Relaxed surfaces of BaCs2Hf2O6 (I4/mmm)

Miller indices refer to the conventional cell with roughly a = 4.2 Å, c = 24.2 Å. A slab's termination, or an adsorbate's site, needn't be the most stable one. Unless it was free, the lattice is the bulk crystal's, which may come from another functional.

A (001) slab (1 Ba, 2 Cs, 2 Hf and 6 O atoms), relaxed in r2SCAN:
11
Lattice="4.0823 0 0 0 4.0823 0 0 0 26.1495" pbc="T T F"
Cs 0 0 8.164
O 2.041 2.041 8.837
Hf 2.041 2.041 10.715
O 2.041 0 11.259
O 0 2.041 11.259
Ba 0 0 13.075
O 2.041 0 14.89
O 0 2.041 14.89
Hf 2.041 2.041 15.435
O 2.041 2.041 17.312
Cs 0 0 17.986

A (310) slab (9 Ba, 18 Cs, 18 Hf and 54 O atoms), relaxed in r2SCAN:
99
Lattice="12.9094 0 0 6.4547 12.5118 0 0 0 27.9984" pbc="T T F"
O 9.318 9.262 8.177
Cs 9.063 4.389 8.347
O 2.901 0.129 8.383
O 10.677 2.051 8.385
O 2.94 3.65 8.42
Cs 15.518 8.029 8.539
Ba 8.93 0.339 8.751
Hf 8.691 10.814 8.962
Hf 2.361 1.993 9.059
O 6.712 10.851 9.351
O 13.664 10.961 9.538
O 13.417 2.028 9.626
Cs 11.487 8.106 9.598
O 7.119 1.846 9.652
Cs 5.16 4.61 9.809
Ba 5.266 0.07 9.995
Hf 11.451 2.506 10.096
O 11.352 4.404 10.142
O 5.032 8.239 10.146
Hf 18.085 10.107 10.396
O 16.246 10.85 10.502
O 9.586 10.804 10.74
O 3.234 1.827 10.846
O 9.602 1.811 10.916
Cs 14.127 4.895 11.035
Cs 7.766 7.496 11.143
O 14.234 8.332 11.069
Hf 14.19 10.221 11.284
O 7.687 4.337 11.384
Hf 7.698 2.439 11.475
Ba 1.152 0.121 11.563
O 12.24 10.69 11.951
O 5.753 1.818 12.141
O 12.2 1.861 12.119
O 5.819 10.599 12.167
O 10.306 8.268 12.499
Hf 10.318 10.141 12.641
Ba 10.291 0.102 12.731
O 3.873 4.285 12.709
Cs 10.257 5.007 12.698
Cs 3.845 7.443 12.692
Hf 3.864 2.407 12.793
O 8.376 10.662 13.306
O 14.907 10.684 13.252
O 1.891 1.871 13.353
O 8.363 1.866 13.469
Cs 12.908 7.65 13.833
Hf 12.858 2.509 13.932
Ba 6.455 0 13.999
O 12.886 4.395 13.961
O 6.478 8.116 14.038
Hf 6.506 10.002 14.066
Cs 6.456 4.862 14.165
O 11.001 10.645 14.53
O 17.473 10.641 14.645
O 4.457 1.828 14.747
O 10.988 1.85 14.692
Hf 15.5 10.105 15.205
Cs 15.519 5.069 15.307
Cs 9.107 7.505 15.3
O 15.492 8.227 15.29
Ba 9.073 12.409 15.267
Hf 9.046 2.371 15.357
O 9.058 4.244 15.499
O 13.545 1.912 15.831
O 7.164 10.651 15.879
O 13.611 10.694 15.857
O 7.124 1.822 16.047
Ba 18.212 12.391 16.435
Hf 11.666 10.073 16.523
O 11.677 8.175 16.614
Hf 5.174 2.291 16.714
O 5.13 4.18 16.929
Cs 11.598 5.016 16.855
Cs 5.237 7.617 16.963
O 9.762 10.7 17.082
O 16.13 10.685 17.152
O 9.778 1.708 17.259
O 3.118 1.662 17.496
Hf 1.279 2.405 17.602
O 14.332 4.273 17.853
O 8.012 8.108 17.856
Hf 7.913 10.006 17.902
Ba 14.098 12.442 18.003
Cs 14.205 7.902 18.19
O 12.245 10.666 18.347
Cs 7.877 4.406 18.401
O 5.947 10.484 18.372
O 5.7 1.551 18.46
O 12.652 1.661 18.647
Hf 17.003 10.519 18.94
Hf 10.673 1.697 19.036
Ba 10.434 12.173 19.247
Cs 3.846 4.483 19.459
O 16.424 8.862 19.579
O 8.687 10.461 19.613
O 16.463 12.383 19.615
Cs 10.301 8.123 19.652
O 10.046 3.25 19.821
